Relaxed surfaces of Fe2Co3Al (P-3m1)

Miller indices refer to the conventional cell with roughly a = 4.0 Å, c = 19.6 Å. A slab's termination, or an adsorbate's site, needn't be the most stable one. Unless it was free, the lattice is the bulk crystal's, which may come from another functional.

A (11-20) slab with H added as an adsorbate (16 Al, 48 Co, 32 Fe and 1 H atoms, net moment 154 μB), relaxed in RPBE with the first 48 atoms held:
97
Lattice="7.0451 0 0 0 19.9303 0 0 0 20.2412" pbc="T T F"
Al 0.019 4.975 5.735
Al 4.701 8.309 5.725
Al 2.344 11.621 5.725
Al 7.026 14.955 5.735
Fe 0 0 5.805
Fe 2.36 1.653 5.812
Fe 4.714 3.342 5.845
Fe 2.331 16.588 5.845
Fe 4.685 18.277 5.812
Co 4.703 0.831 5.933
Co 0.031 2.449 5.934
Co 2.38 4.09 5.903
Co 4.713 5.817 5.888
Fe 2.356 6.641 5.869
Co 0.002 7.47 5.889
Co 2.351 9.13 5.89
Fe 0 9.965 5.867
Co 4.694 10.8 5.89
Co 7.043 12.461 5.889
Fe 4.69 13.289 5.869
Co 2.332 14.114 5.888
Co 4.665 15.84 5.903
Co 7.014 17.481 5.934
Co 2.342 19.099 5.933
Fe 3.523 0 7.845
Co 1.175 0.835 7.846
Fe 5.876 1.656 7.849
Co 3.525 2.47 7.846
Fe 1.181 3.352 7.845
Co 5.875 4.127 7.846
Co 1.174 5.823 7.839
Fe 5.873 6.648 7.842
Co 3.528 7.48 7.833
Co 5.87 9.133 7.834
Fe 3.523 9.965 7.84
Co 1.175 10.798 7.834
Co 3.518 12.45 7.833
Fe 1.172 13.282 7.842
Co 5.871 14.107 7.839
Co 1.17 15.804 7.846
Fe 5.864 16.578 7.845
Co 3.52 17.461 7.846
Fe 1.169 18.274 7.849
Co 5.87 19.095 7.846
Al 3.528 4.997 7.876
Al 1.175 8.31 7.881
Al 5.87 11.62 7.881
Al 3.517 14.933 7.876
Fe 7.043 0 9.897
Co 4.695 0.834 9.896
Fe 2.352 1.655 9.893
Co 0.003 2.468 9.896
Fe 4.705 3.352 9.896
Co 2.355 4.125 9.895
Al 0.008 4.995 9.864
Co 4.699 5.823 9.902
Fe 2.353 6.647 9.898
Co 0.008 7.479 9.907
Al 4.701 8.311 9.86
Co 2.352 9.131 9.905
Fe 0.005 9.966 9.9
Co 4.704 10.8 9.906
Al 2.35 11.621 9.861
Co 0 12.451 9.906
Fe 4.7 13.286 9.901
Co 2.349 14.104 9.899
Al 7.036 14.934 9.852
Co 4.688 15.806 9.897
Fe 2.331 16.574 9.9
Co 7.037 17.46 9.898
Fe 4.689 18.274 9.892
Co 2.344 19.093 9.897
Co 1.177 0.829 11.809
Co 3.551 2.449 11.807
Co 5.904 4.092 11.835
Co 1.191 5.816 11.85
Co 3.528 7.47 11.849
Co 5.879 9.138 11.847
Co 1.183 10.797 11.845
Co 3.532 12.459 11.842
Co 1.118 15.816 11.84
Co 3.48 17.479 11.804
Co 5.858 19.105 11.806
Fe 3.519 0.001 11.941
Fe 5.882 1.657 11.93
Fe 1.191 3.343 11.897
Fe 5.88 6.645 11.871
Fe 3.531 9.965 11.873
Fe 1.182 13.28 11.9
Co 5.87 14.129 11.852
Fe 5.83 16.615 11.911
Fe 1.153 18.27 11.93
Al 3.542 4.975 12.003
Al 1.18 8.307 12.014
Al 5.884 11.635 12.017
Al 3.499 14.951 12.002
H 0.194 14.649 12.779

A (11-20) slab with H added as an adsorbate (16 Al, 48 Co, 32 Fe and 1 H atoms, net moment 154.2 μB), relaxed in RPBE with the first 48 atoms held:
97
Lattice="7.0451 0 0 0 19.9303 0 0 0 20.2412" pbc="T T F"
Al 0.019 4.975 5.735
Al 4.701 8.309 5.725
Al 2.344 11.621 5.725
Al 7.026 14.955 5.735
Fe 0 0 5.805
Fe 2.36 1.653 5.812
Fe 4.714 3.342 5.845
Fe 2.331 16.588 5.845
Fe 4.685 18.277 5.812
Co 4.703 0.831 5.933
Co 0.031 2.449 5.934
Co 2.38 4.09 5.903
Co 4.713 5.817 5.888
Fe 2.356 6.641 5.869
Co 0.002 7.47 5.889
Co 2.351 9.13 5.89
Fe 0 9.965 5.867
Co 4.694 10.8 5.89
Co 7.043 12.461 5.889
Fe 4.69 13.289 5.869
Co 2.332 14.114 5.888
Co 4.665 15.84 5.903
Co 7.014 17.481 5.934
Co 2.342 19.099 5.933
Fe 3.523 0 7.845
Co 1.175 0.835 7.846
Fe 5.876 1.656 7.849
Co 3.525 2.47 7.846
Fe 1.181 3.352 7.845
Co 5.875 4.127 7.846
Co 1.174 5.823 7.839
Fe 5.873 6.648 7.842
Co 3.528 7.48 7.833
Co 5.87 9.133 7.834
Fe 3.523 9.965 7.84
Co 1.175 10.798 7.834
Co 3.518 12.45 7.833
Fe 1.172 13.282 7.842
Co 5.871 14.107 7.839
Co 1.17 15.804 7.846
Fe 5.864 16.578 7.845
Co 3.52 17.461 7.846
Fe 1.169 18.274 7.849
Co 5.87 19.095 7.846
Al 3.528 4.997 7.876
Al 1.175 8.31 7.881
Al 5.87 11.62 7.881
Al 3.517 14.933 7.876
Fe 7.042 -0.001 9.896
Co 4.694 0.835 9.896
Fe 2.351 1.655 9.894
Co 0.003 2.469 9.896
Fe 4.704 3.351 9.896
Co 2.354 4.125 9.895
Al 0.007 4.994 9.863
Co 4.698 5.822 9.902
Fe 2.352 6.647 9.899
Co 0.006 7.478 9.907
Al 4.698 8.31 9.859
Co 2.348 9.132 9.906
Fe 0 9.963 9.9
Co 4.697 10.798 9.907
Al 2.348 11.622 9.86
Co 7.039 12.447 9.907
Fe 4.696 13.283 9.9
Co 2.344 14.118 9.913
Al 7.039 14.932 9.863
Co 4.7 15.809 9.904
Fe 2.35 16.579 9.885
Co 7.043 17.464 9.888
Fe 4.693 18.276 9.89
Co 2.341 19.093 9.903
Co 1.174 0.822 11.806
Co 3.549 2.449 11.808
Co 5.904 4.091 11.835
Co 1.191 5.813 11.849
Co 3.526 7.468 11.849
Co 5.875 9.126 11.848
Co 1.174 10.794 11.848
Co 5.857 14.102 11.849
Co 1.157 15.811 11.841
Co 3.51 17.481 11.796
Co 5.852 19.112 11.805
Fe 3.516 0.001 11.94
Fe 5.879 1.656 11.93
Fe 1.191 3.341 11.899
Fe 5.879 6.64 11.872
Fe 3.524 9.961 11.874
Co 3.523 12.458 11.851
Fe 1.17 13.276 11.873
Fe 5.858 16.582 11.91
Fe 1.161 18.271 11.948
Al 3.543 4.974 12.004
Al 1.179 8.305 12.015
Al 5.869 11.613 12.014
Al 3.514 14.955 12.006
H 0.379 16.858 12.898

A (11-20) slab with H added as an adsorbate (16 Al, 48 Co, 32 Fe and 1 H atoms, net moment 154.3 μB), relaxed in RPBE with the first 48 atoms held:
97
Lattice="7.0451 0 0 0 19.9303 0 0 0 20.2412" pbc="T T F"
Al 0.019 4.975 5.735
Al 4.701 8.309 5.725
Al 2.344 11.621 5.725
Al 7.026 14.955 5.735
Fe 0 0 5.805
Fe 2.36 1.653 5.812
Fe 4.714 3.342 5.845
Fe 2.331 16.588 5.845
Fe 4.685 18.277 5.812
Co 4.703 0.831 5.933
Co 0.031 2.449 5.934
Co 2.38 4.09 5.903
Co 4.713 5.817 5.888
Fe 2.356 6.641 5.869
Co 0.002 7.47 5.889
Co 2.351 9.13 5.89
Fe 0 9.965 5.867
Co 4.694 10.8 5.89
Co 7.043 12.461 5.889
Fe 4.69 13.289 5.869
Co 2.332 14.114 5.888
Co 4.665 15.84 5.903
Co 7.014 17.481 5.934
Co 2.342 19.099 5.933
Fe 3.523 0 7.845
Co 1.175 0.835 7.846
Fe 5.876 1.656 7.849
Co 3.525 2.47 7.846
Fe 1.181 3.352 7.845
Co 5.875 4.127 7.846
Co 1.174 5.823 7.839
Fe 5.873 6.648 7.842
Co 3.528 7.48 7.833
Co 5.87 9.133 7.834
Fe 3.523 9.965 7.84
Co 1.175 10.798 7.834
Co 3.518 12.45 7.833
Fe 1.172 13.282 7.842
Co 5.871 14.107 7.839
Co 1.17 15.804 7.846
Fe 5.864 16.578 7.845
Co 3.52 17.461 7.846
Fe 1.169 18.274 7.849
Co 5.87 19.095 7.846
Al 3.528 4.997 7.876
Al 1.175 8.31 7.881
Al 5.87 11.62 7.881
Al 3.517 14.933 7.876
Fe 7.041 0 9.898
Co 4.691 0.832 9.897
Fe 2.349 1.657 9.892
Co 0 2.469 9.896
Fe 4.703 3.349 9.896
Co 2.353 4.125 9.895
Al 0.007 4.995 9.864
Co 4.698 5.821 9.902
Fe 2.351 6.646 9.898
Co 0.007 7.479 9.908
Al 4.699 8.308 9.859
Co 2.349 9.13 9.906
Fe 0.003 9.964 9.901
Co 4.701 10.796 9.907
Al 2.35 11.618 9.858
Co 7.043 12.45 9.907
Fe 4.702 13.278 9.901
Co 2.353 14.109 9.904
Al 0.005 14.939 9.872
Co 4.695 15.806 9.898
Fe 2.343 16.578 9.871
Co 7.039 17.463 9.896
Fe 4.686 18.269 9.901
Co 2.346 19.097 9.895
Co 1.172 0.834 11.804
Co 3.545 2.445 11.808
Co 5.901 4.089 11.835
Co 3.526 7.465 11.849
Co 5.877 9.125 11.849
Co 1.18 10.798 11.849
Co 3.528 12.442 11.847
Co 3.471 17.449 11.833
Co 5.852 19.095 11.807
Fe 3.516 0.003 11.941
Fe 5.877 1.654 11.932
Fe 1.189 3.345 11.898
Co 1.191 5.815 11.851
Fe 5.879 6.639 11.871
Fe 3.527 9.955 11.874
Fe 1.183 13.285 11.87
Co 5.886 14.113 11.853
Co 1.192 15.843 11.867
Fe 5.856 16.585 11.898
Fe 1.143 18.304 11.928
Al 3.543 4.972 12.003
Al 1.181 8.307 12.016
Al 5.876 11.617 12.014
Al 3.539 14.918 11.987
H 2.062 17.01 12.817

A (11-20) slab with N added as an adsorbate (16 Al, 48 Co, 32 Fe and 1 N atoms, net moment 152.8 μB), relaxed in RPBE with the first 48 atoms held:
97
Lattice="7.0451 0 0 0 19.9303 0 0 0 20.2412" pbc="T T F"
Al 0.019 4.975 5.735
Al 4.701 8.309 5.725
Al 2.344 11.621 5.725
Al 7.026 14.955 5.735
Fe 0 0 5.805
Fe 2.36 1.653 5.812
Fe 4.714 3.342 5.845
Fe 2.331 16.588 5.845
Fe 4.685 18.277 5.812
Co 4.703 0.831 5.933
Co 0.031 2.449 5.934
Co 2.38 4.09 5.903
Co 4.713 5.817 5.888
Fe 2.356 6.641 5.869
Co 0.002 7.47 5.889
Co 2.351 9.13 5.89
Fe 0 9.965 5.867
Co 4.694 10.8 5.89
Co 7.043 12.461 5.889
Fe 4.69 13.289 5.869
Co 2.332 14.114 5.888
Co 4.665 15.84 5.903
Co 7.014 17.481 5.934
Co 2.342 19.099 5.933
Fe 3.523 0 7.845
Co 1.175 0.835 7.846
Fe 5.876 1.656 7.849
Co 3.525 2.47 7.846
Fe 1.181 3.352 7.845
Co 5.875 4.127 7.846
Co 1.174 5.823 7.839
Fe 5.873 6.648 7.842
Co 3.528 7.48 7.833
Co 5.87 9.133 7.834
Fe 3.523 9.965 7.84
Co 1.175 10.798 7.834
Co 3.518 12.45 7.833
Fe 1.172 13.282 7.842
Co 5.871 14.107 7.839
Co 1.17 15.804 7.846
Fe 5.864 16.578 7.845
Co 3.52 17.461 7.846
Fe 1.169 18.274 7.849
Co 5.87 19.095 7.846
Al 3.528 4.997 7.876
Al 1.175 8.31 7.881
Al 5.87 11.62 7.881
Al 3.517 14.933 7.876
Fe 0.007 0 9.901
Co 4.707 0.832 9.897
Fe 2.36 1.663 9.89
Co 0.006 2.469 9.896
Fe 4.708 3.35 9.895
Co 2.357 4.129 9.894
Al 0.009 4.996 9.865
Co 4.697 5.82 9.901
Fe 2.349 6.648 9.897
Co 0.004 7.48 9.906
Al 4.691 8.304 9.857
Co 2.34 9.132 9.903
Fe 7.036 9.965 9.906
Co 4.679 10.788 9.895
Al 2.317 11.623 9.857
Co 7.015 12.458 9.935
Fe 4.653 13.253 9.87
Co 2.327 14.118 9.913
Al 7.038 14.932 9.88
Co 4.713 15.792 9.912
Fe 2.384 16.601 9.865
Co 0.02 17.45 9.918
Fe 4.719 18.27 9.89
Co 2.365 19.104 9.891
Co 1.199 0.855 11.806
Co 3.559 2.451 11.809
Co 5.905 4.087 11.836
Co 1.194 5.826 11.85
Co 3.516 7.466 11.85
Co 5.855 9.115 11.845
Co 3.439 12.448 11.838
Co 3.564 17.484 11.796
Co 5.883 19.071 11.814
Fe 3.544 0.007 11.936
Fe 5.892 1.646 11.935
Fe 1.196 3.354 11.897
Fe 5.874 6.636 11.87
Fe 3.496 9.958 11.87
Co 1.146 10.834 11.856
Co 5.695 13.989 11.872
Co 1.312 15.949 11.861
Fe 1.212 18.34 11.928
Al 3.544 4.974 12.007
Al 1.168 8.325 12.013
Al 5.813 11.573 12.013
Fe 1.136 13.332 11.955
Al 3.504 14.95 11.996
Fe 5.883 16.561 11.965
N 7.028 14.96 12.487

A (11-20) slab with N added as an adsorbate (16 Al, 48 Co, 32 Fe and 1 N atoms, net moment 153 μB), relaxed in RPBE with the first 48 atoms held:
97
Lattice="7.0451 0 0 0 19.9303 0 0 0 20.2412" pbc="T T F"
Al 0.019 4.975 5.735
Al 4.701 8.309 5.725
Al 2.344 11.621 5.725
Al 7.026 14.955 5.735
Fe 0 0 5.805
Fe 2.36 1.653 5.812
Fe 4.714 3.342 5.845
Fe 2.331 16.588 5.845
Fe 4.685 18.277 5.812
Co 4.703 0.831 5.933
Co 0.031 2.449 5.934
Co 2.38 4.09 5.903
Co 4.713 5.817 5.888
Fe 2.356 6.641 5.869
Co 0.002 7.47 5.889
Co 2.351 9.13 5.89
Fe 0 9.965 5.867
Co 4.694 10.8 5.89
Co 7.043 12.461 5.889
Fe 4.69 13.289 5.869
Co 2.332 14.114 5.888
Co 4.665 15.84 5.903
Co 7.014 17.481 5.934
Co 2.342 19.099 5.933
Fe 3.523 0 7.845
Co 1.175 0.835 7.846
Fe 5.876 1.656 7.849
Co 3.525 2.47 7.846
Fe 1.181 3.352 7.845
Co 5.875 4.127 7.846
Co 1.174 5.823 7.839
Fe 5.873 6.648 7.842
Co 3.528 7.48 7.833
Co 5.87 9.133 7.834
Fe 3.523 9.965 7.84
Co 1.175 10.798 7.834
Co 3.518 12.45 7.833
Fe 1.172 13.282 7.842
Co 5.871 14.107 7.839
Co 1.17 15.804 7.846
Fe 5.864 16.578 7.845
Co 3.52 17.461 7.846
Fe 1.169 18.274 7.849
Co 5.87 19.095 7.846
Al 3.528 4.997 7.876
Al 1.175 8.31 7.881
Al 5.87 11.62 7.881
Al 3.517 14.933 7.876
Fe 7.039 0.005 9.909
Co 4.695 0.84 9.878
Fe 2.357 1.648 9.888
Co 0.007 2.474 9.891
Fe 4.711 3.349 9.895
Co 2.362 4.122 9.895
Al 0.009 4.996 9.864
Co 4.699 5.825 9.902
Fe 2.35 6.647 9.899
Co 0.007 7.479 9.908
Al 4.698 8.311 9.858
Co 2.347 9.132 9.907
Fe 0 9.965 9.9
Co 4.698 10.798 9.906
Al 2.347 11.618 9.859
Co 7.039 12.449 9.908
Fe 4.695 13.281 9.898
Co 2.347 14.104 9.899
Al 7.038 14.934 9.862
Co 4.693 15.803 9.895
Fe 2.339 16.573 9.889
Co 7.037 17.465 9.901
Fe 4.691 18.28 9.898
Co 2.34 19.091 9.887
Co 1.204 0.842 11.796
Co 3.525 2.474 11.805
Co 5.899 4.088 11.83
Co 3.524 7.473 11.849
Co 5.87 9.131 11.848
Co 1.174 10.801 11.85
Co 3.521 12.455 11.848
Co 1.146 15.837 11.831
Co 3.481 17.465 11.787
Fe 1.193 3.357 11.888
Co 1.181 5.823 11.854
Fe 5.874 6.647 11.872
Fe 3.523 9.965 11.873
Fe 1.171 13.286 11.872
Co 5.861 14.108 11.85
Fe 5.857 16.574 11.899
Fe 1.163 18.272 11.924
Co 5.882 19.071 11.864
Fe 5.93 1.688 11.981
Al 3.538 4.986 11.999
Al 1.177 8.313 12.016
Al 5.868 11.617 12.016
Al 3.505 14.942 12
Fe 3.487 19.883 11.981
N 4.998 0.418 12.865

A (11-20) slab with N added as an adsorbate (16 Al, 48 Co, 32 Fe and 1 N atoms, net moment 153.3 μB), relaxed in RPBE with the first 48 atoms held:
97
Lattice="7.0451 0 0 0 19.9303 0 0 0 20.2412" pbc="T T F"
Al 0.019 4.975 5.735
Al 4.701 8.309 5.725
Al 2.344 11.621 5.725
Al 7.026 14.955 5.735
Fe 0 0 5.805
Fe 2.36 1.653 5.812
Fe 4.714 3.342 5.845
Fe 2.331 16.588 5.845
Fe 4.685 18.277 5.812
Co 4.703 0.831 5.933
Co 0.031 2.449 5.934
Co 2.38 4.09 5.903
Co 4.713 5.817 5.888
Fe 2.356 6.641 5.869
Co 0.002 7.47 5.889
Co 2.351 9.13 5.89
Fe 0 9.965 5.867
Co 4.694 10.8 5.89
Co 7.043 12.461 5.889
Fe 4.69 13.289 5.869
Co 2.332 14.114 5.888
Co 4.665 15.84 5.903
Co 7.014 17.481 5.934
Co 2.342 19.099 5.933
Fe 3.523 0 7.845
Co 1.175 0.835 7.846
Fe 5.876 1.656 7.849
Co 3.525 2.47 7.846
Fe 1.181 3.352 7.845
Co 5.875 4.127 7.846
Co 1.174 5.823 7.839
Fe 5.873 6.648 7.842
Co 3.528 7.48 7.833
Co 5.87 9.133 7.834
Fe 3.523 9.965 7.84
Co 1.175 10.798 7.834
Co 3.518 12.45 7.833
Fe 1.172 13.282 7.842
Co 5.871 14.107 7.839
Co 1.17 15.804 7.846
Fe 5.864 16.578 7.845
Co 3.52 17.461 7.846
Fe 1.169 18.274 7.849
Co 5.87 19.095 7.846
Al 3.528 4.997 7.876
Al 1.175 8.31 7.881
Al 5.87 11.62 7.881
Al 3.517 14.933 7.876
Al 0.029 5.009 9.847
Fe 7.029 0.011 9.899
Co 4.697 0.838 9.874
Fe 2.37 1.647 9.892
Co 0.032 2.488 9.885
Fe 4.726 3.348 9.912
Co 2.383 4.109 9.902
Co 4.708 5.822 9.904
Fe 2.359 6.646 9.898
Co 0.013 7.488 9.905
Al 4.701 8.31 9.862
Co 2.351 9.128 9.907
Fe 0.002 9.969 9.899
Co 4.698 10.798 9.907
Al 2.345 11.615 9.859
Co 7.037 12.454 9.907
Fe 4.692 13.282 9.901
Co 2.34 14.101 9.898
Al 7.031 14.94 9.861
Co 4.682 15.806 9.9
Fe 2.318 16.565 9.882
Co 7.01 17.479 9.906
Fe 4.67 18.279 9.908
Co 2.317 19.075 9.884
Co 1.179 0.837 11.787
Co 5.97 4.164 11.818
Co 1.213 5.803 11.849
Co 5.883 9.143 11.847
Co 3.514 12.446 11.848
Co 1.122 15.849 11.835
Co 3.435 17.427 11.795
Co 3.62 2.342 11.859
Fe 1.261 3.35 11.906
Fe 5.891 6.668 11.869
Co 3.526 7.455 11.852
Fe 3.526 9.957 11.874
Co 1.171 10.798 11.85
Fe 1.165 13.287 11.871
Co 5.855 14.131 11.853
Fe 5.82 16.606 11.9
Fe 1.088 18.273 11.932
Co 5.784 19.217 11.863
Fe 6.094 1.837 11.991
Al 3.573 4.937 11.999
Al 1.183 8.303 12.017
Al 5.866 11.632 12.015
Al 3.485 14.924 12.003
Fe 3.308 19.759 11.983
N 4.701 0.83 12.573

A (11-20) slab (16 Al, 48 Co and 32 Fe atoms, net moment 154.4 μB), relaxed in RPBE with the first 48 atoms held:
96
Lattice="7.0451 0 0 0 19.9303 0 0 0 20.2412" pbc="T T F"
Al 0.019 4.975 5.735
Al 4.701 8.309 5.725
Al 2.344 11.621 5.725
Al 7.026 14.955 5.735
Fe 0 0 5.805
Fe 2.36 1.653 5.812
Fe 4.714 3.342 5.845
Fe 2.331 16.588 5.845
Fe 4.685 18.277 5.812
Co 4.703 0.831 5.933
Co 0.031 2.449 5.934
Co 2.38 4.09 5.903
Co 4.713 5.817 5.888
Fe 2.356 6.641 5.869
Co 0.002 7.47 5.889
Co 2.351 9.13 5.89
Fe 0 9.965 5.867
Co 4.694 10.8 5.89
Co 7.043 12.461 5.889
Fe 4.69 13.289 5.869
Co 2.332 14.114 5.888
Co 4.665 15.84 5.903
Co 7.014 17.481 5.934
Co 2.342 19.099 5.933
Fe 3.523 0 7.845
Co 1.175 0.835 7.846
Fe 5.876 1.656 7.849
Co 3.525 2.47 7.846
Fe 1.181 3.352 7.845
Co 5.875 4.127 7.846
Co 1.174 5.823 7.839
Fe 5.873 6.648 7.842
Co 3.528 7.48 7.833
Co 5.87 9.133 7.834
Fe 3.523 9.965 7.84
Co 1.175 10.798 7.834
Co 3.518 12.45 7.833
Fe 1.172 13.282 7.842
Co 5.871 14.107 7.839
Co 1.17 15.804 7.846
Fe 5.864 16.578 7.845
Co 3.52 17.461 7.846
Fe 1.169 18.274 7.849
Co 5.87 19.095 7.846
Al 3.528 4.997 7.876
Al 1.175 8.31 7.881
Al 5.87 11.62 7.881
Al 3.517 14.933 7.876
Fe 0.001 0 9.897
Co 4.698 0.834 9.896
Fe 2.353 1.656 9.893
Co 0.004 2.468 9.896
Fe 4.705 3.351 9.895
Co 2.355 4.126 9.895
Al 0.008 4.996 9.864
Co 4.698 5.823 9.902
Fe 2.351 6.648 9.899
Co 0.006 7.48 9.908
Al 4.697 8.311 9.859
Co 2.347 9.132 9.907
Fe 7.044 9.965 9.9
Co 4.696 10.798 9.906
Al 2.345 11.62 9.859
Co 7.037 12.451 9.909
Fe 4.692 13.282 9.898
Co 2.346 14.108 9.902
Al 7.037 14.935 9.865
Co 4.691 15.804 9.895
Fe 2.342 16.58 9.895
Co 7.043 17.462 9.897
Fe 4.694 18.274 9.893
Co 2.349 19.096 9.896
Co 1.181 0.831 11.808
Co 3.553 2.449 11.807
Co 5.904 4.092 11.835
Co 3.525 7.469 11.849
Co 5.873 9.13 11.847
Co 1.169 10.801 11.847
Co 3.516 12.462 11.849
Co 1.143 15.841 11.835
Co 3.495 17.482 11.807
Co 5.867 19.099 11.808
Fe 3.524 0 11.938
Fe 5.883 1.654 11.93
Fe 1.192 3.344 11.897
Co 1.191 5.817 11.851
Fe 5.878 6.642 11.872
Fe 3.521 9.965 11.874
Fe 1.165 13.29 11.873
Co 5.851 14.113 11.851
Fe 5.855 16.586 11.898
Fe 1.165 18.278 11.929
Al 3.543 4.974 12.004
Al 1.178 8.311 12.016
Al 5.863 11.619 12.016
Al 3.502 14.957 12.004
